Relaxed point defects in MgB12C2 (Pm)

Each is one defect in a periodic cell, named by the atoms that it adds and removes. Nearby atoms may have rearranged, and its site needn't be the most stable one. Unless it was free, the lattice is the bulk crystal's, which may come from another functional.

B in place of one C atom (B97C15Mg8, charge +2, atomic moments summing to 0.6 μB), loosely relaxed in r2SCAN:
120
Lattice="-4.6487 0 -9.4086 -10.7283 0 0.0595 -5.3641 9.413 0.0298" pbc="T T T"
B -15.608 1.483 -9.089
B -10.234 1.493 -9.107
B -15.617 3.202 -9.066
B -10.239 3.21 -9.127
B -15.61 6.19 -9.089
B -10.236 6.19 -9.144
B -15.601 7.912 -9.081
B -10.231 7.905 -9.143
B -11.705 0.91 -8.357
B -6.354 0.888 -8.407
B -11.709 3.782 -8.369
B -6.354 3.784 -8.38
Mg -8.392 4.703 -8.374
B -11.705 5.598 -8.394
B -11.7 8.479 -8.397
Mg -13.751 4.692 -8.293
B -17.08 5.618 -8.326
B -17.071 8.496 -8.333
Mg -19.103 9.407 -8.296
Mg -13.752 9.38 -8.255
B -12.759 2.344 -7.899
B -7.419 2.34 -7.932
B -12.762 7.028 -7.941
B -9.211 7.049 -7.863
B -18.125 7.056 -7.882
B -14.586 2.339 -7.802
B -9.229 2.349 -7.834
B -14.585 7.043 -7.811
B -10.253 0.91 -7.363
B -4.882 0.876 -7.401
B -10.248 3.795 -7.381
B -10.241 5.593 -7.401
B -10.235 8.48 -7.399
B -15.621 3.79 -7.331
B -15.623 5.606 -7.335
B -15.622 8.497 -7.339
B -6.336 1.528 -6.763
B -11.735 6.149 -6.678
B -11.716 7.848 -6.696
B -11.754 1.489 -6.636
B -11.753 3.217 -6.645
B -6.402 3.223 -6.643
B -17.122 6.197 -6.612
B -17.124 7.925 -6.614
B -4.827 2.339 -6.31
B -10.195 2.362 -6.29
B -10.165 7.02 -6.318
B -15.564 7.06 -6.274
C -12.447 8.635 -5.663
C -7.167 5.399 -5.551
C -12.534 0.687 -5.528
C -12.533 4.019 -5.537
C -7.164 4.032 -5.536
C -12.524 5.391 -5.545
C -17.902 8.728 -5.504
B -7.335 0.561 -5.371
B -4.115 2.354 -4.776
B -9.482 7.057 -4.761
B -9.489 2.394 -4.742
B -14.841 7.076 -4.746
B -13.294 1.491 -4.389
B -13.29 3.214 -4.393
B -7.933 3.259 -4.386
B -13.271 6.212 -4.42
B -7.927 6.205 -4.416
B -13.279 7.946 -4.39
B -7.932 7.927 -4.424
B -7.946 1.585 -4.33
B -4.055 0.917 -3.707
B -4.026 3.806 -3.7
B -14.752 5.64 -3.65
B -9.398 5.63 -3.653
B -9.419 8.503 -3.684
Mg -11.448 0.004 -3.601
B -9.413 0.941 -3.645
B -9.402 3.814 -3.633
Mg -11.436 4.712 -3.607
Mg -6.064 4.728 -3.578
B -14.756 8.522 -3.648
B -10.457 2.367 -3.189
B -5.082 2.372 -3.234
B -15.804 7.075 -3.187
B -10.443 7.064 -3.21
B -12.273 2.357 -3.109
B -6.904 2.38 -3.105
B -12.252 7.079 -3.118
B -6.908 7.071 -3.148
Mg -5.905 0.014 -2.753
B -7.962 0.935 -2.65
B -2.576 0.911 -2.709
B -13.293 5.632 -2.653
B -7.94 5.625 -2.664
B -13.315 8.521 -2.662
B -7.942 8.512 -2.682
B -13.298 3.813 -2.648
B -7.943 3.823 -2.64
B -4.054 1.504 -1.97
B -4.064 3.231 -1.976
B -9.452 1.511 -1.92
B -9.447 3.229 -1.923
B -14.797 6.204 -1.933
B -9.437 6.196 -1.934
B -14.8 7.931 -1.926
B -9.42 7.919 -1.942
B -7.888 2.368 -1.57
B -2.507 2.359 -1.626
B -13.243 7.07 -1.573
B -7.875 7.067 -1.603
C -4.841 4.02 -0.867
C -4.841 5.391 -0.878
C -10.212 0.684 -0.822
C -4.819 0.692 -0.831
C -10.217 4.023 -0.81
C -10.211 5.391 -0.813
C -15.569 8.729 -0.811
C -10.185 8.723 -0.807
B -1.787 2.348 -0.083
B -7.136 7.046 -0.073
B -7.141 2.346 -0.044
B -12.506 7.061 -0.029

C in place of one Mg atom (B96C17Mg7, charge +2), loosely relaxed in r2SCAN:
120
Lattice="-4.6487 0 -9.4086 -10.7283 0 0.0595 -5.3641 9.413 0.0298" pbc="T T T"
C -13.094 1.156 -9.117
B -10.263 1.466 -9.132
B -15.586 3.201 -9.061
B -10.262 3.199 -9.127
B -15.605 6.181 -9.074
B -10.239 6.192 -9.112
B -15.619 7.902 -9.086
B -10.179 7.944 -9.073
B -15.528 1.483 -8.987
B -11.795 0.835 -8.369
B -6.306 0.895 -8.383
B -11.757 3.792 -8.378
B -6.353 3.763 -8.397
B -11.719 5.635 -8.365
Mg -8.379 4.709 -8.268
B -17.069 5.588 -8.321
B -17.112 8.348 -8.301
B -11.663 8.506 -8.339
Mg -13.719 9.377 -8.297
Mg -13.78 4.762 -8.249
B -7.395 2.324 -7.951
B -9.258 2.31 -7.853
B -12.857 2.353 -7.901
B -18.148 7.014 -7.861
B -12.745 7.076 -7.908
B -14.594 7.063 -7.793
B -9.199 7.051 -7.818
B -14.665 2.375 -7.728
B -10.291 0.861 -7.37
B -10.307 3.779 -7.4
B -10.271 5.604 -7.374
B -4.851 0.889 -7.35
B -15.652 3.819 -7.304
B -15.627 5.624 -7.314
B -15.644 8.493 -7.337
B -10.194 8.531 -7.34
B -6.393 1.475 -6.67
B -6.424 3.201 -6.669
B -11.804 1.467 -6.62
B -11.785 3.21 -6.629
B -17.129 6.176 -6.599
B -11.761 6.195 -6.637
B -17.163 7.908 -6.601
B -11.736 7.922 -6.638
B -10.24 2.309 -6.295
B -4.865 2.355 -6.274
B -10.19 7.06 -6.287
B -15.581 7.065 -6.239
C -7.188 0.671 -5.57
C -7.223 4.007 -5.579
C -7.193 5.379 -5.558
C -12.581 0.667 -5.535
C -12.561 4.014 -5.521
C -12.542 5.388 -5.524
C -17.936 8.711 -5.5
C -12.545 8.712 -5.534
B -4.12 2.352 -4.754
B -9.504 2.32 -4.737
B -9.474 7.046 -4.741
B -14.85 7.066 -4.689
B -13.304 1.484 -4.377
B -7.931 1.477 -4.421
B -13.295 3.205 -4.369
B -7.945 3.202 -4.429
B -13.29 6.194 -4.369
B -7.928 6.186 -4.406
B -13.284 7.911 -4.375
B -7.928 7.904 -4.402
B -4.031 0.905 -3.667
B -4.027 3.784 -3.657
Mg -6.068 4.702 -3.69
Mg -16.818 9.396 -3.653
Mg -11.419 9.397 -3.672
B -9.401 0.896 -3.62
B -9.409 3.77 -3.644
Mg -11.441 4.703 -3.574
B -14.758 5.62 -3.6
B -9.393 5.61 -3.637
B -14.751 8.5 -3.586
B -9.389 8.485 -3.636
B -10.456 2.322 -3.159
B -5.073 2.349 -3.216
B -6.882 2.356 -3.171
B -10.439 7.052 -3.179
B -12.271 2.335 -3.091
B -15.815 7.06 -3.124
B -12.26 7.059 -3.096
B -6.9 7.051 -3.125
B -7.902 0.909 -2.694
B -2.565 0.893 -2.687
B -7.926 3.815 -2.691
B -7.924 5.608 -2.665
B -7.926 8.496 -2.658
B -13.297 3.787 -2.616
B -13.305 5.603 -2.622
B -13.27 8.505 -2.634
B -4.072 1.476 -1.953
B -9.365 1.489 -1.921
B -9.421 3.212 -1.924
B -4.065 3.202 -1.946
B -14.798 6.183 -1.882
B -9.422 6.183 -1.92
B -14.768 7.935 -1.865
B -9.422 7.91 -1.919
B -7.86 2.378 -1.685
B -2.499 2.331 -1.609
B -7.859 7.052 -1.584
B -13.222 7.049 -1.544
C -4.867 0.665 -0.85
C -10.172 4.008 -0.788
C -4.848 4.004 -0.841
C -10.187 5.378 -0.8
C -4.839 5.377 -0.828
C -10.215 8.706 -0.814
C -15.353 8.704 -0.632
C -9.693 0.756 -0.47
B -7.2 2.347 -0.085
B -1.735 2.31 -0.087
B -7.111 7.072 -0.056
B -12.516 7.018 -0.009

C in place of one Mg atom (B96C17Mg7, charge -2), loosely relaxed in r2SCAN:
120
Lattice="-4.6487 0 -9.4086 -10.7283 0 0.0595 -5.3641 9.413 0.0298" pbc="T T T"
B -10.349 1.51 -9.155
C -13.112 -0.001 -9.129
B -10.247 3.229 -9.101
B -15.613 6.179 -9.074
B -10.214 6.21 -9.077
B -15.713 7.898 -9.127
B -15.449 1.475 -8.971
B -15.576 3.197 -9.048
B -10.086 7.93 -9.002
B -12.076 1.072 -8.515
B -17.429 8.341 -8.508
B -6.273 0.892 -8.367
B -6.353 3.744 -8.384
B -11.717 5.66 -8.353
B -11.709 3.872 -8.349
Mg -8.39 4.687 -8.256
B -17.072 5.537 -8.322
B -11.637 8.516 -8.337
Mg -13.756 4.725 -8.219
Mg -13.782 9.412 -8.248
B -9.283 2.307 -7.862
B -7.391 2.306 -7.942
B -12.817 2.517 -7.885
B -18.18 6.904 -7.858
B -12.755 7.102 -7.911
B -9.213 6.984 -7.77
B -14.648 7.097 -7.828
B -14.579 2.424 -7.739
B -10.46 0.87 -7.495
B -15.823 8.54 -7.468
B -4.809 0.886 -7.34
B -15.647 3.809 -7.308
B -10.258 3.786 -7.346
B -15.626 5.624 -7.319
B -10.28 5.6 -7.337
B -10.171 8.523 -7.311
B -11.878 1.51 -6.704
B -6.362 1.476 -6.661
B -6.411 3.194 -6.666
B -17.242 7.901 -6.677
B -11.766 3.236 -6.635
B -17.13 6.174 -6.607
B -11.774 6.214 -6.636
B -11.726 7.932 -6.631
B -10.268 2.291 -6.313
B -4.833 2.361 -6.294
B -10.195 7.048 -6.265
B -15.636 7.124 -6.283
C -12.605 0.685 -5.57
C -7.205 4.005 -5.569
C -7.16 0.685 -5.544
C -12.532 4.03 -5.513
C -12.563 5.403 -5.535
C -7.166 5.378 -5.544
C -17.969 8.724 -5.543
C -12.524 8.725 -5.516
B -4.11 2.369 -4.758
B -9.502 2.308 -4.744
B -9.473 7.043 -4.729
B -14.87 7.109 -4.712
B -13.294 1.491 -4.383
B -7.919 1.488 -4.398
B -13.277 3.213 -4.37
B -7.946 3.205 -4.427
B -13.31 6.208 -4.394
B -7.913 6.198 -4.401
B -13.283 7.925 -4.368
B -7.929 7.919 -4.415
B -4.023 0.923 -3.665
B -4.015 3.793 -3.654
Mg -6.067 4.701 -3.668
Mg -16.794 9.412 -3.727
Mg -6.055 0 -3.644
B -9.373 0.905 -3.573
B -9.403 3.77 -3.646
Mg -11.431 4.707 -3.63
B -14.769 5.642 -3.619
B -9.378 5.618 -3.626
B -9.387 8.488 -3.635
B -14.736 8.507 -3.541
B -5.063 2.369 -3.209
B -10.427 7.044 -3.18
B -12.255 2.335 -3.088
B -10.429 2.325 -3.138
B -6.885 2.374 -3.143
B -12.25 7.037 -3.114
B -15.794 7.093 -3.106
B -6.89 7.077 -3.119
B -2.557 0.902 -2.693
B -7.931 3.82 -2.694
B -13.297 5.594 -2.666
B -7.913 5.626 -2.66
B -7.92 8.511 -2.665
B -7.877 0.927 -2.649
B -13.279 3.787 -2.627
B -13.242 8.487 -2.617
B -4.066 1.487 -1.943
B -9.409 3.22 -1.915
B -4.044 3.218 -1.933
B -14.775 6.193 -1.887
B -9.408 6.197 -1.904
B -9.427 7.928 -1.914
B -9.315 1.495 -1.842
B -14.683 7.918 -1.813
B -2.479 2.332 -1.6
B -7.826 2.437 -1.609
B -13.195 6.973 -1.579
B -7.842 7.08 -1.571
C -4.9 0.688 -0.858
C -10.171 4.014 -0.783
C -4.814 4.029 -0.818
C -10.173 5.383 -0.788
C -4.807 5.398 -0.815
C -10.264 8.724 -0.829
C -9.762 0.722 -0.525
C -15.133 8.688 -0.493
B -1.705 2.297 -0.068
B -7.166 2.501 -0.065
B -12.532 6.9 -0.038
B -7.071 7.108 -0.038

C in place of one Mg atom (B96C17Mg7, charge +1, atomic moments summing to 0.7 μB), loosely relaxed in r2SCAN:
120
Lattice="-4.6487 0 -9.4086 -10.7283 0 0.0595 -5.3641 9.413 0.0298" pbc="T T T"
C -13.068 1.245 -9.12
B -10.279 1.458 -9.129
B -15.598 3.205 -9.057
B -10.285 3.182 -9.138
B -15.595 6.173 -9.066
B -10.235 6.199 -9.109
B -15.604 7.886 -9.072
B -10.172 7.954 -9.07
B -15.526 1.49 -8.98
B -11.82 0.674 -8.429
B -6.308 0.897 -8.38
B -11.762 3.812 -8.384
B -6.364 3.765 -8.394
B -11.715 5.64 -8.359
Mg -8.385 4.707 -8.266
B -17.068 5.585 -8.317
B -17.102 8.362 -8.307
B -11.663 8.509 -8.336
Mg -13.73 9.388 -8.276
Mg -13.781 4.75 -8.229
B -9.269 2.304 -7.85
B -7.406 2.324 -7.949
B -12.903 2.407 -7.927
B -18.135 7.009 -7.861
B -12.74 7.073 -7.903
B -14.584 7.053 -7.786
B -9.189 7.052 -7.817
B -14.671 2.407 -7.72
B -10.314 0.865 -7.387
B -10.315 3.779 -7.404
B -10.269 5.607 -7.376
B -4.85 0.896 -7.347
B -15.666 3.817 -7.298
B -15.626 5.611 -7.306
B -15.639 8.48 -7.336
B -10.19 8.538 -7.337
B -11.818 1.46 -6.656
B -6.397 1.475 -6.67
B -6.437 3.2 -6.672
B -11.796 3.189 -6.646
B -17.124 6.172 -6.595
B -11.753 6.197 -6.635
B -17.151 7.897 -6.604
B -11.73 7.923 -6.634
B -10.241 2.307 -6.31
B -4.874 2.362 -6.276
B -10.183 7.062 -6.287
B -15.577 7.057 -6.232
C -12.587 0.666 -5.551
C -7.188 0.671 -5.567
C -7.232 4.007 -5.581
C -7.189 5.378 -5.556
C -12.56 4.008 -5.529
C -12.537 5.383 -5.525
C -17.928 8.708 -5.507
C -12.539 8.712 -5.527
B -4.125 2.355 -4.756
B -9.51 2.318 -4.746
B -9.47 7.047 -4.74
B -14.844 7.06 -4.684
B -13.306 1.482 -4.387
B -7.935 1.477 -4.422
B -13.296 3.203 -4.374
B -7.953 3.2 -4.435
B -13.284 6.191 -4.366
B -7.923 6.187 -4.404
B -13.279 7.909 -4.369
B -7.922 7.906 -4.403
B -4.031 0.905 -3.669
B -4.025 3.784 -3.655
Mg -6.067 4.702 -3.695
Mg -16.815 9.398 -3.673
Mg -11.419 9.398 -3.661
B -9.4 0.896 -3.617
B -9.414 3.77 -3.65
Mg -11.441 4.701 -3.588
B -14.754 5.621 -3.592
B -9.391 5.612 -3.636
B -14.747 8.497 -3.578
B -9.387 8.483 -3.635
B -10.457 2.321 -3.162
B -5.074 2.349 -3.216
B -6.887 2.36 -3.174
B -10.434 7.05 -3.176
B -12.273 2.333 -3.096
B -15.808 7.062 -3.116
B -12.255 7.056 -3.091
B -6.896 7.052 -3.122
B -7.903 0.914 -2.692
B -2.565 0.893 -2.692
B -7.931 3.816 -2.701
B -7.921 5.608 -2.666
B -7.922 8.495 -2.659
B -13.295 3.784 -2.617
B -13.299 5.603 -2.618
B -13.266 8.505 -2.627
B -4.074 1.472 -1.952
B -9.366 1.492 -1.918
B -9.427 3.214 -1.93
B -4.065 3.2 -1.945
B -14.792 6.186 -1.873
B -9.417 6.181 -1.914
B -14.758 7.941 -1.851
B -9.417 7.909 -1.915
B -7.862 2.392 -1.689
B -2.498 2.328 -1.609
B -7.854 7.054 -1.582
B -13.212 7.045 -1.535
C -4.866 0.66 -0.847
C -10.176 4.003 -0.788
C -4.856 4 -0.842
C -10.18 5.373 -0.794
C -4.836 5.373 -0.823
C -10.207 8.7 -0.805
C -15.332 8.729 -0.614
C -9.686 0.785 -0.46
B -1.739 2.309 -0.083
B -7.224 2.38 -0.094
B -7.105 7.077 -0.052
B -12.501 7.009 0

C in place of one Mg atom (B96C17Mg7, charge -1, atomic moments summing to 0.6 μB), loosely relaxed in r2SCAN:
120
Lattice="-4.6487 0 -9.4086 -10.7283 0 0.0595 -5.3641 9.413 0.0298" pbc="T T T"
B -10.362 1.505 -9.163
B -10.252 3.231 -9.105
B -15.617 6.177 -9.076
B -10.213 6.207 -9.079
B -15.725 7.902 -9.133
C -18.475 9.41 -9.101
B -15.45 1.482 -8.969
B -15.576 3.202 -9.05
B -10.086 7.927 -8.999
B -12.028 1.112 -8.501
B -17.39 8.297 -8.471
B -6.27 0.891 -8.367
B -6.351 3.741 -8.383
B -11.715 5.665 -8.353
B -11.706 3.879 -8.345
Mg -8.393 4.672 -8.26
B -17.069 5.53 -8.318
B -11.634 8.517 -8.336
Mg -13.767 9.41 -8.261
Mg -13.758 4.735 -8.229
B -9.288 2.297 -7.853
B -7.384 2.298 -7.944
B -12.819 2.526 -7.891
B -18.183 6.885 -7.862
B -12.748 7.111 -7.913
B -9.214 6.981 -7.77
B -14.653 7.109 -7.822
B -14.578 2.427 -7.742
B -10.445 0.876 -7.486
B -15.809 8.534 -7.457
B -4.805 0.889 -7.339
B -15.643 3.81 -7.309
B -10.264 3.782 -7.348
B -15.627 5.628 -7.32
B -10.277 5.6 -7.339
B -10.168 8.521 -7.309
B -11.887 1.506 -6.71
B -6.359 1.475 -6.658
B -6.407 3.194 -6.664
B -17.252 7.904 -6.681
B -11.77 3.24 -6.636
B -17.132 6.17 -6.605
B -11.769 6.214 -6.634
B -11.722 7.934 -6.628
B -10.266 2.285 -6.312
B -4.831 2.363 -6.292
B -10.194 7.047 -6.262
B -15.631 7.126 -6.282
C -12.612 0.685 -5.574
C -7.201 4.005 -5.566
C -7.157 0.685 -5.543
C -12.533 4.034 -5.512
C -12.561 5.405 -5.534
C -7.168 5.377 -5.54
C -17.976 8.725 -5.545
C -12.521 8.726 -5.515
B -4.109 2.369 -4.758
B -9.504 2.302 -4.738
B -9.473 7.042 -4.727
B -14.869 7.112 -4.708
B -13.295 1.493 -4.384
B -7.917 1.487 -4.398
B -13.278 3.214 -4.37
B -7.945 3.204 -4.423
B -13.308 6.208 -4.392
B -7.914 6.197 -4.399
B -13.281 7.925 -4.368
B -7.931 7.918 -4.413
B -4.024 0.923 -3.667
B -4.015 3.794 -3.655
Mg -6.066 4.702 -3.656
Mg -16.799 9.412 -3.727
Mg -6.053 -0.001 -3.648
B -9.374 0.904 -3.574
B -9.406 3.77 -3.646
Mg -11.43 4.709 -3.625
B -14.77 5.643 -3.617
B -9.38 5.617 -3.626
B -9.388 8.488 -3.636
B -14.737 8.509 -3.544
B -5.064 2.368 -3.211
B -10.427 7.045 -3.18
B -12.256 2.334 -3.088
B -10.432 2.321 -3.134
B -6.886 2.376 -3.144
B -12.25 7.035 -3.114
B -15.797 7.093 -3.105
B -6.892 7.077 -3.118
B -7.878 0.929 -2.651
B -2.558 0.901 -2.694
B -7.934 3.821 -2.694
B -13.298 5.592 -2.665
B -7.915 5.626 -2.658
B -7.922 8.512 -2.663
B -13.279 3.787 -2.627
B -13.242 8.486 -2.62
B -4.066 1.486 -1.945
B -9.411 3.224 -1.917
B -4.045 3.216 -1.935
B -14.776 6.189 -1.887
B -9.41 6.198 -1.905
B -9.429 7.927 -1.914
B -9.318 1.5 -1.847
B -14.681 7.914 -1.817
B -2.479 2.331 -1.602
B -7.833 2.439 -1.611
B -13.197 6.973 -1.581
B -7.843 7.081 -1.572
C -4.906 0.687 -0.862
C -10.173 4.017 -0.785
C -4.814 4.025 -0.82
C -10.175 5.385 -0.79
C -4.808 5.394 -0.815
C -10.272 8.723 -0.832
C -9.783 0.723 -0.535
C -15.147 8.689 -0.504
B -1.704 2.299 -0.073
B -7.176 2.52 -0.068
B -12.54 6.888 -0.039
B -7.067 7.11 -0.043

One interstitial Mg atom (B192C32Mg17, charge +2), relaxed in r2SCAN:
241
Lattice="8.4039 9.413 -4.7639 -8.4039 9.413 4.7639 13.0526 0 4.6448" pbc="T T T"
B 6.704 8.5 -3.741
Mg 10.027 9.409 -3.716
B 6.708 10.331 -3.741
B 8.162 8.506 -2.756
B 8.169 10.324 -2.763
B 12.022 7.925 -2.059
B 6.656 6.196 -2.02
B 6.66 7.924 -2.024
B 6.667 10.906 -2.025
B 12.035 10.895 -2.044
B 6.664 12.631 -2.042
B 8.219 7.059 -1.68
B 8.235 11.78 -1.708
C 16.614 8.731 -0.97
C 16.617 10.101 -0.971
C 5.875 4.018 -0.901
C 5.876 5.393 -0.902
C 5.883 8.725 -0.91
C 11.252 8.725 -0.938
C 5.895 10.097 -0.907
C 11.267 10.095 -0.928
C 5.925 13.432 -0.895
C 5.925 14.805 -0.896
Mg 2.63 4.706 -0.66
B 14.305 7.067 -0.182
B 14.317 11.759 -0.167
B 3.57 2.371 -0.075
B 3.57 7.04 -0.075
B 8.943 7.061 -0.142
B 3.588 11.764 -0.113
B 8.963 11.762 -0.137
B 3.588 16.473 -0.113
B -0.216 3.211 0.241
B -0.216 6.2 0.241
B 10.493 6.2 0.196
B 5.129 7.913 0.234
B 10.495 7.918 0.198
B 15.865 7.923 0.169
B 5.138 10.905 0.232
B 10.512 10.899 0.213
B 15.864 10.904 0.173
B 5.145 12.624 0.233
B 5.144 15.612 0.233
B -0.228 1.49 0.255
B 5.137 3.214 0.26
B 5.137 6.196 0.26
B -0.228 7.921 0.256
B -0.231 10.905 0.261
B -0.233 12.624 0.259
B 10.553 12.612 0.257
B -0.233 15.613 0.259
B -0.231 17.332 0.261
B 14.371 5.625 0.898
B 14.395 8.5 0.926
B 14.395 10.326 0.932
B 14.399 13.202 0.914
B 3.659 0.919 1.002
B -1.704 3.788 1.002
B 9.026 3.788 0.955
Mg 6.992 4.706 1.03
Mg 12.326 4.706 0.981
B -1.704 5.623 1.002
B 9.026 5.623 0.956
B -1.696 8.494 1.023
B 3.659 8.492 1.002
B 9.028 8.495 0.957
Mg 1.623 9.415 1.048
Mg 6.983 9.395 1.018
Mg 12.353 9.403 0.999
Mg 17.721 9.43 0.959
B -1.7 10.325 1.023
B 3.664 10.327 0.988
B 9.028 10.325 0.96
B -1.699 13.201 1.021
B 3.664 13.202 0.982
B 9.043 13.181 0.996
B -1.7 15.036 1.021
B 3.664 15.035 0.982
B 9.042 15.057 0.996
B 3.665 17.91 0.987
B 3.647 3.79 1.074
B 3.647 5.621 1.074
Mg 1.622 14.119 1.062
Mg 6.973 14.119 1.15
B 7.975 2.35 1.414
B 7.975 7.062 1.414
B 13.326 7.07 1.363
B 16.886 7.063 1.443
B 18.704 7.059 1.361
B 2.61 11.765 1.442
B 7.972 11.76 1.42
B 13.349 11.758 1.389
B 16.888 11.763 1.45
B 18.705 11.762 1.355
Mg 12.436 14.119 1.376
B 2.61 16.473 1.441
B 7.972 16.478 1.42
B 6.161 2.345 1.516
B 0.81 2.358 1.511
B 2.599 2.355 1.479
B 0.81 7.054 1.511
B 2.599 7.057 1.479
B 6.161 7.065 1.516
B 11.512 7.062 1.474
B 0.789 11.767 1.537
B 6.152 11.763 1.51
B 11.532 11.753 1.514
B 0.789 16.47 1.538
B 6.152 16.473 1.51
B -0.238 3.789 1.916
B 10.481 3.797 1.945
B -0.238 5.623 1.916
B 10.48 5.615 1.945
B 15.827 5.637 1.862
B 10.482 8.502 1.947
B 15.852 8.507 1.916
B 15.851 10.32 1.921
B 15.854 13.208 1.912
B 5.123 0.905 1.978
B 5.137 3.796 1.993
B 5.136 5.615 1.993
B -0.234 8.5 2.001
B 5.124 8.506 1.978
B -0.243 10.318 2.008
B 5.12 10.317 1.975
B 10.484 10.314 1.954
B -0.247 13.212 2.009
B 5.107 13.206 1.981
B 10.484 13.204 1.981
B -0.248 15.026 2.009
B 5.106 15.031 1.981
B 10.484 15.034 1.982
B 5.121 17.92 1.975
B 14.312 3.202 2.61
B 14.312 6.21 2.61
B 14.343 7.93 2.641
B 14.359 12.627 2.644
B 14.359 15.612 2.644
B 8.985 1.491 2.676
B 3.642 3.206 2.743
B 8.986 3.216 2.675
B -1.74 6.194 2.722
B 3.641 6.205 2.742
B 8.985 6.196 2.675
B -1.737 7.919 2.739
B 3.631 7.929 2.72
B 8.985 7.922 2.677
B -1.744 10.902 2.739
B 3.618 10.9 2.705
B 8.981 10.896 2.68
B 14.356 10.902 2.652
B -1.748 12.629 2.744
B 3.616 12.626 2.705
B 8.983 12.62 2.695
B 3.615 15.611 2.705
B 8.983 15.619 2.695
B 8.981 17.342 2.68
B 10.545 2.352 3.023
B 10.545 7.06 3.023
B 15.901 7.06 2.991
B 5.175 11.759 3.049
B 10.542 11.757 3.043
B 15.917 11.765 2.994
B 5.175 16.478 3.049
B 10.542 16.481 3.043
B 5.194 2.346 3.061
B -0.169 7.044 3.056
B 5.194 7.064 3.061
B -0.185 11.765 3.083
Mg 0.831 4.705 3.61
C 13.543 4.02 3.737
C 13.544 5.392 3.737
C 8.213 4.02 3.789
C 8.213 5.391 3.788
C 2.863 8.729 3.836
C 8.213 8.724 3.793
C 13.572 8.728 3.76
C 2.849 10.099 3.826
C 8.211 10.093 3.793
C 13.578 10.099 3.763
C 2.841 13.433 3.817
C 8.203 13.434 3.79
C 13.57 13.431 3.755
C 2.842 14.805 3.817
C 8.204 14.804 3.79
C 13.57 14.807 3.755
C 2.945 4.016 3.901
C 2.946 5.396 3.901
C -2.509 8.727 3.856
C -2.52 10.1 3.853
B 11.276 2.353 4.559
B 0.559 7.063 4.627
B 5.913 7.066 4.596
B 11.276 7.059 4.559
B 0.539 11.765 4.621
B 5.901 11.757 4.582
B 11.269 11.76 4.575
B 11.269 16.477 4.575
B 7.464 3.209 4.931
B 7.464 6.201 4.931
B 7.46 7.92 4.937
B 7.46 10.9 4.933
B 7.451 12.618 4.918
B 7.45 15.619 4.918
B 2.149 6.213 5.02
B -3.266 7.919 4.995
B 2.109 7.925 4.977
B -3.275 10.91 4.998
B 2.091 10.906 4.962
B 2.09 12.624 4.96
Mg 9.308 4.706 5.707
B 5.995 5.623 5.678
B 0.625 8.5 5.724
B 5.992 8.498 5.695
Mg 9.317 9.394 5.722
B 0.624 10.33 5.72
B 5.99 10.325 5.691
B 5.967 13.199 5.662
Mg 9.326 14.119 5.696
Mg -1.421 9.429 5.781
Mg 3.95 9.422 5.763
B 10.301 7.063 6.119
B 4.922 11.755 6.127
B 10.3 11.767 6.124
B 4.946 7.067 6.152
B 8.484 7.06 6.213
B 3.108 11.763 6.237
B 8.482 11.761 6.206
B 3.128 7.071 6.278
B 7.424 13.187 6.626
B 7.449 5.616 6.676
B 2.081 8.511 6.719
B 7.448 8.504 6.684
B 2.078 10.322 6.711
B 7.447 10.318 6.681
B 5.952 7.924 7.415
B 5.938 10.895 7.405
B 7.513 7.059 7.758
B 7.497 11.765 7.755
C 5.174 8.725 8.528
C 5.169 10.096 8.524
